Relaxed structures from a DFT study of Be on C's site in C (Fd-3m)

They can include metastable forms and reference structures, such as a clean host or a free molecule. Learned potentials proposed many of the starting structures, and made any amorphous part.

A periodic cell (BeC255, net moment 2 μB), relaxed in r2SCAN:
256
Lattice="-7.1201 7.1201 7.1201 7.1201 -7.1201 7.1201 7.1201 7.1201 -7.1201" pbc="T T T"
C 6.229 6.231 -6.23
C 7.117 5.343 -5.339
C 5.339 7.121 -5.34
C 6.228 4.451 -4.45
C 7.116 3.562 -3.557
C 5.339 5.34 -3.561
C 6.228 2.67 -2.669
C 9.788 2.672 -2.665
C 4.45 4.444 -2.675
C 8.008 4.452 -2.668
C 6.228 6.231 -2.67
C 4.45 8.012 -2.673
C 2.671 9.79 -2.672
C 3.56 1.779 -1.78
C 7.117 1.781 -1.776
C 10.68 1.78 -1.777
C 5.339 3.559 -1.78
C 8.897 3.563 -1.776
C 3.555 5.325 -1.794
C 7.117 5.343 -1.777
C 5.339 7.125 -1.783
C 3.565 8.904 -1.786
C 1.782 10.679 -1.779
C 2.671 0.89 -0.889
C 6.229 0.89 -0.889
C 9.79 0.89 -0.889
C 4.449 2.669 -0.89
C 8.009 2.67 -0.888
C 2.668 4.445 -0.892
C 6.228 4.45 -0.889
C 4.449 6.225 -0.894
C 8.006 6.233 -0.887
C 2.669 8.009 -0.896
C 0.892 9.789 -0.889
C 3.472 7.034 -0.084
C 0 0 0.001
C 3.561 0.001 0
C 7.12 0.001 0
C 10.681 0 0.001
C 1.78 1.779 0
C 5.339 1.78 0.001
C 8.9 1.78 0.001
C 3.56 3.557 0
C 7.12 3.559 0.002
C 1.766 5.324 -0.004
C 5.339 5.337 0.005
C 7.112 7.124 0.004
C 1.78 8.899 0.002
C 0 10.679 0.002
C 2.67 -0.889 0.89
C 6.23 -0.889 0.889
C 9.791 -0.889 0.89
C 0.89 0.89 0.89
C 4.45 0.89 0.89
C 8.01 0.89 0.89
C 11.57 0.89 0.89
C 2.67 2.669 0.89
C 6.23 2.669 0.891
C 9.791 2.668 0.89
C 0.885 4.444 0.89
C 4.45 4.447 0.892
C 8.015 4.443 0.892
C -0.89 6.231 0.889
C 2.668 6.223 0.889
C 6.235 6.217 0.904
C 0.891 8.01 0.89
Be 4.528 8.011 0.89
C -0.89 9.789 0.891
C 2.669 9.796 0.891
C 0.885 11.575 0.89
C 3.56 -1.777 1.78
C 7.12 -1.779 1.778
C 10.68 -1.781 1.779
C 1.78 0.001 1.78
C 5.339 0 1.78
C 8.9 0 1.779
C 0 1.78 1.779
C 3.561 1.779 1.78
C 7.12 1.779 1.78
C 10.681 1.78 1.779
C 1.78 3.558 1.779
C 5.341 3.556 1.782
C 8.903 3.556 1.78
C 0 5.34 1.778
C 3.565 5.333 1.784
C 7.13 5.325 1.783
C 1.779 7.121 1.779
C -0.001 8.901 1.781
C -1.781 10.68 1.78
C 1.767 10.695 1.784
C 5.385 7.034 1.866
C 3.472 8.984 1.866
C 2.668 -2.665 2.672
C 6.228 -2.67 2.669
C 0.888 -0.888 2.67
C 4.449 -0.889 2.67
C 8.009 -0.89 2.668
C 11.569 -0.89 2.669
C -0.89 0.891 2.669
C 2.671 0.89 2.669
C 6.229 0.89 2.669
C 9.79 0.89 2.669
C 0.891 2.67 2.668
C 4.45 2.668 2.671
C 8.011 2.668 2.67
C 2.671 4.448 2.67
C 6.232 4.442 2.676
C -0.89 4.453 2.667
C 0.891 6.231 2.669
C 4.466 6.204 2.696
C -0.89 8.011 2.67
C 2.668 8.011 2.677
C 6.235 7.996 2.683
C 0.887 9.792 2.672
C 3.555 -3.546 3.575
C 1.777 -1.776 3.563
C 5.339 -1.779 3.56
C 8.897 -1.783 3.556
C 0 0.002 3.559
C 3.56 0.001 3.561
C 7.117 -0.001 3.557
C 10.68 0 3.557
C -1.779 1.782 3.557
C 1.783 1.78 3.556
C 5.34 1.778 3.561
C 8.9 1.779 3.558
C 0.002 3.563 3.555
C 3.561 3.556 3.563
C 7.122 3.555 3.563
C -1.78 5.348 3.552
C 1.782 5.341 3.559
C 5.339 5.316 3.584
C 0 7.122 3.56
C 3.564 7.116 3.567
C -1.781 8.9 3.56
C 1.766 8.904 3.576
C 5.339 8.895 3.563
C 8.008 -2.672 4.448
C 6.228 -0.89 4.449
C 9.789 -0.892 4.445
C 0.895 0.892 4.443
C 8.006 0.89 4.445
C -0.888 2.676 4.442
C 2.671 2.669 4.45
C -2.668 4.463 4.437
C 0.891 4.452 4.448
C -0.89 6.233 4.447
C -2.671 8.01 4.449
C 6.228 -4.451 4.451
C 4.45 -2.665 4.456
C 2.669 -0.888 4.452
C 4.449 0.889 4.451
C 6.23 2.667 4.453
C 4.452 4.437 4.463
C 8.011 4.448 4.452
C -4.449 6.231 4.451
C 2.671 6.23 4.452
C 6.232 6.224 4.458
C 0.885 8.01 4.456
C 4.45 8.008 4.453
C 7.12 -5.342 5.341
C 5.339 -3.56 5.341
C 8.897 -3.565 5.337
C 3.558 -1.776 5.344
C 7.116 -1.783 5.338
C 1.778 0.002 5.341
C 5.339 0 5.341
C 8.887 -0.004 5.325
C 0.011 1.783 5.325
C 3.559 1.779 5.341
C 7.12 1.778 5.341
C -1.781 3.584 5.316
C 1.782 3.562 5.338
C 5.34 3.552 5.348
C -3.559 5.343 5.337
C 0.002 5.345 5.337
C 3.561 5.337 5.344
C 7.122 5.337 5.345
C -5.337 7.12 5.344
C -1.78 7.122 5.339
C 1.78 7.121 5.342
C 5.341 7.118 5.344
C 6.23 -6.231 6.231
C 8.008 -4.452 6.23
C 4.449 -4.45 6.231
C 2.669 -2.668 6.232
C 6.228 -2.671 6.23
C 4.449 -0.888 6.232
C 8.007 -0.892 6.228
C -0.884 0.904 6.217
C 2.668 0.89 6.231
C 6.23 0.889 6.231
C -2.653 2.696 6.204
C 0.893 2.673 6.227
C 4.45 2.666 6.234
C 6.23 4.447 6.233
C -4.449 4.452 6.23
C -0.888 4.458 6.224
C 2.671 4.451 6.231
C -6.229 6.23 6.232
C -2.67 6.232 6.229
C 0.891 6.232 6.23
C 4.45 6.229 6.232
C -1.734 1.865 7.035
C 5.339 -5.341 7.12
C 3.56 -3.56 7.121
C 7.117 -3.564 7.119
C 1.778 -1.779 7.122
C 5.339 -1.78 7.12
C 3.558 0.001 7.121
C 7.119 -0.001 7.12
C 1.778 1.78 7.12
C 5.339 1.778 7.122
C -3.555 3.566 7.116
C 0.011 3.575 7.117
C 3.559 3.559 7.121
C -5.34 5.342 7.121
C -1.779 5.344 7.118
C 1.783 5.344 7.12
C 5.34 5.339 7.122
C 6.229 -4.451 8.01
C 4.449 -2.669 8.01
C 2.668 -0.889 8.011
C 0.885 0.89 8.01
C 4.449 0.89 8.01
C -0.884 2.683 7.996
C 2.668 2.669 8.01
C 4.449 4.449 8.011
C -2.67 4.453 8.009
C 0.895 4.457 8.008
C 5.34 -3.559 8.899
C 3.559 -1.779 8.899
C 1.778 0 8.901
C 5.339 0.002 8.898
C -0.008 1.776 8.896
C 3.558 1.779 8.899
C -1.781 3.563 8.895
C 1.778 3.559 8.898
C 4.45 -4.449 9.788
C 2.671 -2.671 9.789
C 0.892 -0.893 9.793
C 4.45 -0.886 9.786
C 2.668 0.89 9.789
C -2.671 2.674 9.795
C 0.886 2.667 9.787
C 4.449 2.668 9.789
C 2.669 4.448 9.788
C 3.561 -3.557 10.677
C 1.782 -1.782 10.682
C 0.01 -0.003 10.695
C 3.559 0.001 10.679
C 1.778 1.778 10.679
C -0.003 3.557 10.678
C 3.558 3.556 10.676
C 0.895 0.888 11.577
C 2.669 2.668 11.568

A periodic cell (BeC255), relaxed in r2SCAN:
256
Lattice="-7.1201 7.1201 7.1201 7.1201 -7.1201 7.1201 7.1201 7.1201 -7.1201" pbc="T T T"
C 6.229 6.231 -6.23
C 7.117 5.343 -5.339
C 5.339 7.12 -5.34
C 6.228 4.451 -4.45
C 7.116 3.562 -3.557
C 5.339 5.34 -3.561
C 6.228 2.67 -2.669
C 9.788 2.672 -2.665
C 4.45 4.444 -2.676
C 8.008 4.452 -2.668
C 6.228 6.231 -2.671
C 4.45 8.011 -2.673
C 2.671 9.79 -2.672
C 7.117 1.781 -1.776
C 10.68 1.78 -1.777
C 5.339 3.558 -1.78
C 8.897 3.563 -1.775
C 3.555 5.324 -1.796
C 7.117 5.343 -1.777
C 5.339 7.124 -1.784
C 3.565 8.904 -1.787
C 1.782 10.679 -1.779
C 2.671 0.889 -0.888
C 6.228 0.89 -0.889
C 9.79 0.89 -0.888
C 13.35 0.889 -0.888
C 4.449 2.669 -0.89
C 8.008 2.67 -0.888
C 2.668 4.445 -0.892
C 6.228 4.449 -0.889
C 4.448 6.223 -0.897
C 8.005 6.233 -0.887
C 2.67 8.009 -0.897
C 0.892 9.789 -0.889
C 3.472 7.03 -0.09
C 0 0 0.001
C 3.561 0.001 0
C 7.12 0.001 0
C 10.681 0 0.001
C 1.78 1.779 0
C 5.339 1.779 0.001
C 8.9 1.78 0.001
C 3.56 3.557 0
C 7.12 3.559 0.002
C 1.767 5.324 -0.005
C 5.339 5.336 0.005
C 8.898 5.341 0.002
C -0.001 7.119 0
C 7.111 7.124 0.004
C 1.781 8.898 0.002
C 0 10.679 0.002
C 2.67 -0.889 0.891
C 6.23 -0.889 0.889
C 9.791 -0.889 0.89
C 0.89 0.89 0.89
C 4.45 0.89 0.89
C 8.01 0.89 0.89
C 11.57 0.89 0.89
C 2.67 2.669 0.89
C 6.23 2.669 0.891
C 9.791 2.669 0.891
C 0.886 4.444 0.89
C 4.45 4.447 0.892
C 8.014 4.443 0.892
C -0.89 6.231 0.889
C 2.67 6.223 0.889
C 6.234 6.218 0.904
C 0.892 8.01 0.89
Be 4.516 8.01 0.89
C -0.89 9.789 0.891
C 2.67 9.796 0.891
C 0.886 11.575 0.89
C 3.56 -1.777 1.78
C 7.12 -1.779 1.778
C 1.78 0.001 1.78
C 5.339 0 1.78
C 8.9 0 1.779
C 0 1.78 1.779
C 3.561 1.779 1.78
C 7.12 1.779 1.78
C 10.681 1.78 1.779
C 1.78 3.558 1.78
C 5.341 3.556 1.782
C 8.903 3.556 1.78
C 0 5.341 1.778
C 3.565 5.333 1.784
C 7.13 5.326 1.783
C 1.78 7.122 1.778
C -0.001 8.9 1.781
C -1.781 10.679 1.78
C 1.767 10.696 1.785
C 5.381 7.037 1.864
C 3.472 8.99 1.871
C 2.668 -2.665 2.673
C 6.228 -2.67 2.669
C 0.888 -0.888 2.67
C 4.449 -0.889 2.671
C 8.008 -0.89 2.668
C 11.569 -0.891 2.669
C -0.89 0.891 2.669
C 2.671 0.89 2.669
C 6.228 0.89 2.669
C 9.79 0.889 2.669
C 0.891 2.67 2.668
C 4.45 2.668 2.671
C 8.011 2.668 2.67
C 2.671 4.448 2.671
C 6.232 4.442 2.676
C -0.89 4.453 2.667
C 0.892 6.231 2.669
C 4.466 6.204 2.697
C -0.89 8.011 2.67
C 2.67 8.011 2.677
C 6.234 7.996 2.683
C 0.888 9.792 2.672
C 3.555 -3.544 3.576
C 1.777 -1.775 3.563
C 5.339 -1.779 3.56
C 8.897 -1.783 3.555
C 0 0.002 3.559
C 3.559 0.001 3.561
C 7.117 -0.001 3.557
C 10.68 0 3.557
C -1.779 1.782 3.556
C 1.783 1.78 3.557
C 5.34 1.778 3.561
C 8.9 1.779 3.558
C 0.002 3.563 3.555
C 3.561 3.556 3.563
C 7.122 3.555 3.563
C -1.781 5.348 3.552
C 1.782 5.341 3.559
C 5.339 5.316 3.584
C 0 7.122 3.56
C 3.565 7.116 3.567
C -1.781 8.9 3.56
C 1.767 8.905 3.576
C 5.339 8.895 3.564
C 8.008 -2.672 4.448
C 6.228 -0.89 4.449
C 9.788 -0.893 4.445
C 0.895 0.892 4.443
C 8.006 0.89 4.445
C -0.888 2.676 4.442
C 2.671 2.669 4.45
C -2.668 4.462 4.438
C 0.891 4.452 4.448
C -0.89 6.233 4.447
C -2.671 8.01 4.449
C 6.228 -4.451 4.451
C 4.45 -2.664 4.457
C 2.669 -0.888 4.452
C 4.449 0.89 4.451
C 6.23 2.667 4.453
C 4.452 4.437 4.463
C 8.011 4.448 4.452
C -4.449 6.231 4.451
C 2.671 6.23 4.453
C 6.232 6.224 4.458
C 0.885 8.01 4.456
C 4.45 8.009 4.453
C 7.12 -5.342 5.341
C 5.339 -3.56 5.342
C 8.897 -3.565 5.337
C 3.558 -1.776 5.345
C 7.116 -1.783 5.338
C 1.778 0.002 5.341
C 5.339 0 5.341
C 8.887 -0.005 5.324
C 0.01 1.783 5.325
C 3.559 1.779 5.342
C 7.12 1.778 5.341
C -1.782 3.583 5.316
C 1.782 3.561 5.339
C 5.34 3.552 5.348
C -3.559 5.343 5.337
C 0.002 5.345 5.337
C 3.561 5.337 5.344
C 7.122 5.337 5.345
C -5.337 7.12 5.344
C -1.78 7.121 5.339
C 1.78 7.12 5.342
C 5.341 7.118 5.344
C -3.561 8.899 5.34
C 8.008 -4.452 6.23
C 4.449 -4.45 6.232
C 2.669 -2.668 6.233
C 6.228 -2.671 6.231
C 4.449 -0.888 6.232
C 8.008 -0.892 6.228
C -0.886 0.904 6.217
C 2.668 0.89 6.231
C 6.23 0.889 6.231
C -2.654 2.696 6.204
C 0.892 2.673 6.227
C 4.45 2.666 6.234
C 6.23 4.447 6.233
C -4.449 4.452 6.23
C -0.888 4.458 6.224
C 2.671 4.45 6.231
C -6.229 6.23 6.232
C -2.67 6.232 6.229
C 0.891 6.232 6.23
C 4.45 6.229 6.232
C -1.739 1.862 7.037
C 5.339 -5.341 7.121
C 3.559 -3.56 7.121
C 7.117 -3.564 7.119
C 5.339 -1.78 7.12
C 3.558 0.001 7.121
C 1.777 1.78 7.12
C 5.339 1.778 7.122
C -3.555 3.566 7.116
C 0.01 3.574 7.117
C 3.559 3.558 7.121
C -5.34 5.342 7.121
C -1.779 5.343 7.118
C 1.783 5.343 7.12
C 5.34 5.339 7.122
C 6.229 -4.451 8.01
C 4.449 -2.669 8.01
C 2.668 -0.889 8.011
C 0.885 0.89 8.01
C 4.449 0.89 8.01
C -0.886 2.682 7.996
C 2.668 2.669 8.01
C 4.449 4.449 8.011
C -2.67 4.453 8.009
C 0.894 4.456 8.008
C 5.34 -3.559 8.899
C 3.559 -1.779 8.899
C 1.777 -0.001 8.901
C 5.339 0.002 8.898
C -0.009 1.775 8.896
C 3.558 1.779 8.899
C -1.781 3.563 8.896
C 1.778 3.559 8.898
C 3.559 5.339 8.899
C 4.45 -4.449 9.788
C 2.671 -2.671 9.789
C 0.892 -0.893 9.793
C 4.45 -0.886 9.786
C 2.668 0.889 9.789
C -2.672 2.676 9.797
C 0.885 2.667 9.787
C 4.449 2.668 9.788
C 2.669 4.448 9.788
C 3.561 -3.557 10.676
C 1.782 -1.782 10.682
C 0.01 -0.003 10.695
C 3.559 0.001 10.679
C 1.778 1.778 10.679
C -0.004 3.557 10.678
C 3.558 3.556 10.676
C 0.895 0.888 11.577
C 2.669 2.668 11.568

A periodic cell (BeC255), relaxed in HSE06:
256
Lattice="-7.0907 7.0907 7.0907 7.0907 -7.0907 7.0907 7.0907 7.0907 -7.0907" pbc="T T T"
C 6.203 6.206 -6.204
C 7.087 5.322 -5.317
C 5.317 7.091 -5.318
C 6.203 4.433 -4.432
C 7.087 3.548 -3.543
C 5.317 5.318 -3.546
C 6.203 2.659 -2.658
C 9.748 2.661 -2.654
C 4.432 4.426 -2.664
C 7.975 4.433 -2.657
C 6.203 6.206 -2.659
C 4.432 7.979 -2.662
C 3.545 1.772 -1.773
C 7.087 1.774 -1.769
C 10.636 1.772 -1.77
C 5.317 3.544 -1.772
C 8.86 3.548 -1.768
C 3.54 5.304 -1.787
C 7.088 5.321 -1.77
C 5.318 7.097 -1.775
C 3.55 8.869 -1.779
C 1.774 10.636 -1.772
C 2.66 0.886 -0.885
C 6.203 0.887 -0.885
C 9.749 0.887 -0.885
C 0.885 2.657 -0.886
C 4.431 2.658 -0.886
C 7.975 2.659 -0.884
C 2.657 4.427 -0.888
C 6.203 4.431 -0.885
C 4.434 6.2 -0.891
C 7.973 6.207 -0.883
C 2.656 7.979 -0.895
C 0.887 9.749 -0.886
C 3.445 6.995 -0.095
C 0 0 0.001
C 3.546 0.001 0.001
C 7.09 0.001 0
C 10.637 0 0.001
C 1.772 1.772 0
C 5.317 1.772 0.001
C 8.863 1.773 0.001
C 3.545 3.543 0.001
C 7.09 3.544 0.002
C 1.758 5.302 -0.004
C 5.318 5.315 0.006
C 7.083 7.095 0.004
C 1.771 8.862 0.001
C -0.001 10.636 0.002
C 2.659 -0.885 0.887
C 6.204 -0.885 0.886
C 9.751 -0.885 0.886
C 0.886 0.886 0.887
C 4.432 0.886 0.887
C 7.977 0.886 0.887
C 11.522 0.886 0.887
C 2.659 2.658 0.886
C 6.204 2.658 0.887
C 9.751 2.657 0.887
C 0.881 4.426 0.887
C 4.432 4.429 0.888
C 7.982 4.425 0.889
C -0.887 6.205 0.886
C 2.656 6.196 0.889
C 6.211 6.191 0.902
C 0.886 7.977 0.887
Be 4.506 7.977 0.887
C -0.887 9.749 0.887
C 2.656 9.758 0.884
C 0.881 11.528 0.886
C 3.545 -1.77 1.773
C 7.09 -1.772 1.771
C 10.635 -1.773 1.772
C 1.772 0.001 1.773
C 5.317 0 1.772
C 8.863 0 1.772
C 0 1.773 1.772
C 3.546 1.772 1.773
C 7.09 1.772 1.773
C 10.637 1.772 1.772
C 1.772 3.543 1.773
C 5.319 3.542 1.775
C 8.866 3.542 1.773
C -0.001 5.318 1.771
C 3.55 5.311 1.778
C 7.101 5.304 1.775
C 1.771 7.092 1.772
C -0.002 8.864 1.774
C -1.774 10.636 1.773
C 1.758 10.652 1.778
C 5.36 7.008 1.855
C 3.445 8.959 1.869
C 2.657 -2.654 2.661
C 6.203 -2.659 2.658
C 0.885 -0.884 2.659
C 4.431 -0.885 2.659
C 7.975 -0.886 2.657
C 11.522 -0.887 2.658
C -0.887 0.887 2.658
C 2.66 0.887 2.658
C 6.203 0.886 2.658
C 9.749 0.886 2.658
C 0.887 2.659 2.657
C 4.432 2.657 2.66
C 7.978 2.657 2.659
C -0.886 4.434 2.656
C 2.66 4.429 2.66
C 6.206 4.424 2.665
C 0.887 6.205 2.659
C 4.447 6.177 2.687
C -0.887 7.978 2.659
C 2.656 7.975 2.668
C 6.211 7.962 2.673
C 0.883 9.752 2.661
C 1.77 -1.768 3.548
C 5.317 -1.772 3.545
C 8.86 -1.775 3.541
C 0 0.002 3.545
C 3.545 0.001 3.546
C 7.087 -0.001 3.542
C 10.636 0 3.543
C -1.772 1.775 3.542
C 1.776 1.773 3.542
C 5.318 1.771 3.547
C 8.863 1.772 3.543
C 0.002 3.548 3.541
C 3.546 3.542 3.549
C 7.092 3.541 3.548
C -1.773 5.326 3.538
C 1.774 5.318 3.545
C -0.001 7.092 3.545
C -1.774 8.864 3.545
C 5.318 8.858 3.549
C 3.54 -3.531 3.56
C 5.317 5.295 3.569
C 3.55 7.085 3.552
C 1.758 8.868 3.562
C 6.203 -4.433 4.432
C 4.432 -2.654 4.437
C 7.975 -2.661 4.43
C 2.658 -0.884 4.434
C 6.203 -0.886 4.431
C 9.748 -0.888 4.427
C 0.892 0.889 4.425
C 4.431 0.886 4.433
C 7.972 0.887 4.426
C -0.884 2.665 4.424
C 2.66 2.658 4.431
C 6.204 2.656 4.435
C 9.75 2.66 4.429
C -2.657 4.444 4.419
C 0.887 4.433 4.43
C 4.434 4.419 4.445
C 7.978 4.43 4.434
C -4.431 6.205 4.432
C -0.886 6.207 4.429
C 2.66 6.204 4.435
C 6.206 6.199 4.44
C -2.66 7.977 4.431
C 0.881 7.977 4.438
C 4.432 7.975 4.435
C 7.091 -5.32 5.319
C 5.317 -3.546 5.319
C 8.86 -3.55 5.316
C 3.543 -1.769 5.322
C 7.087 -1.775 5.316
C 1.771 0.002 5.319
C 5.317 0 5.319
C 8.849 -0.005 5.302
C 0.011 1.775 5.304
C 3.545 1.771 5.32
C 7.09 1.771 5.319
C 1.775 3.547 5.317
C 5.317 3.538 5.326
C -1.774 3.569 5.295
C -3.544 5.322 5.315
C 0.002 5.323 5.316
C 3.546 5.315 5.322
C 7.092 5.315 5.323
C -5.315 7.091 5.322
C -1.773 7.092 5.317
C 1.772 7.091 5.321
C 5.319 7.088 5.322
C 6.204 -6.205 6.206
C 4.431 -4.431 6.206
C 2.658 -2.657 6.207
C 6.203 -2.66 6.205
C 4.431 -0.885 6.206
C 7.974 -0.888 6.203
C -0.879 0.901 6.191
C 2.657 0.887 6.205
C 6.204 0.886 6.205
C -2.644 2.687 6.177
C 0.889 2.662 6.201
C 4.431 2.655 6.209
C -4.431 4.434 6.204
C -0.884 4.439 6.199
C 2.66 4.432 6.206
C 6.204 4.429 6.208
C -6.204 6.204 6.207
C -2.659 6.206 6.204
C 0.887 6.206 6.205
C 4.432 6.203 6.207
C -1.73 1.855 7.008
C 5.317 -5.319 7.091
C 3.545 -3.545 7.092
C 7.087 -3.549 7.09
C 1.771 -1.772 7.093
C 5.317 -1.772 7.091
C 3.544 0.001 7.092
C 7.089 -0.001 7.09
C 1.77 1.773 7.091
C 5.317 1.771 7.093
C 3.545 3.544 7.092
C -3.541 3.552 7.086
C 0.011 3.56 7.089
C -5.318 5.32 7.091
C -1.772 5.321 7.089
C 1.776 5.322 7.091
C 5.318 5.317 7.092
C 6.203 -4.433 7.977
C 4.431 -2.658 7.977
C 2.657 -0.886 7.978
C 0.882 0.886 7.977
C 4.431 0.886 7.977
C -0.88 2.673 7.962
C 2.657 2.658 7.977
C -2.659 4.434 7.976
C 0.892 4.439 7.975
C 4.431 4.431 7.978
C 5.318 -3.544 8.862
C 3.545 -1.771 8.862
C 1.77 0 8.864
C 5.317 0.002 8.862
C -0.008 1.769 8.86
C 3.544 1.772 8.863
C -1.773 3.548 8.858
C 1.771 3.545 8.862
C 4.432 -4.431 9.748
C 2.66 -2.659 9.749
C 4.431 -0.882 9.746
C 2.657 0.886 9.749
C 0.882 2.656 9.747
C 4.431 2.657 9.748
C 2.658 4.43 9.748
C 0.889 -0.889 9.753
C -2.657 2.664 9.755
C 3.546 -3.542 10.633
C 1.775 -1.774 10.638
C 3.545 0.001 10.635
C 1.771 1.771 10.636
C -0.003 3.543 10.634
C 3.543 3.542 10.633
C 0.011 -0.002 10.651
C 0.892 0.884 11.53
C 2.658 2.657 11.521
